Relaxed surfaces of NbV3O10 (P-4m2)

Miller indices refer to the conventional cell with roughly a = 6.7 Å, c = 4.5 Å. A slab's termination, or an adsorbate's site, needn't be the most stable one. Unless it was free, the lattice is the bulk crystal's, which may come from another functional.

A (001) slab (3 Nb, 30 O and 9 V atoms), relaxed in r2SCAN+rVV10:
42
Lattice="6.6063 0 0 0 6.6063 0 0 0 25.1263" pbc="T T F"
O 1.528 0 7.322
O 5.078 0 7.322
O 3.303 1.867 7.479
O 0 3.303 7.467
O 3.303 4.739 7.479
V 3.303 0 7.839
Nb 0 0 8.373
V 3.303 3.303 8.424
V 0 3.303 9.04
O 3.303 0 9.422
O 1.879 3.303 9.372
O 4.728 3.303 9.372
O 0 1.487 9.451
O 0 5.12 9.451
O 1.507 0 11.505
O 5.099 0 11.505
O 3.303 1.872 11.62
O 0 3.303 11.591
O 3.303 4.734 11.62
V 3.303 0 11.947
Nb 0 0 12.563
V 3.303 3.303 12.563
V 0 3.303 13.18
O 3.303 0 13.535
O 1.872 3.303 13.506
O 4.734 3.303 13.506
O 0 1.507 13.621
O 0 5.099 13.621
O 1.487 0 15.675
O 5.12 0 15.675
O 0 3.303 15.704
O 3.303 1.879 15.755
O 3.303 4.728 15.755
V 3.303 0 16.087
V 3.303 3.303 16.702
Nb 0 0 16.753
V 0 3.303 17.288
O 1.867 3.303 17.648
O 4.739 3.303 17.648
O 3.303 0 17.66
O 0 1.528 17.804
O 0 5.078 17.804
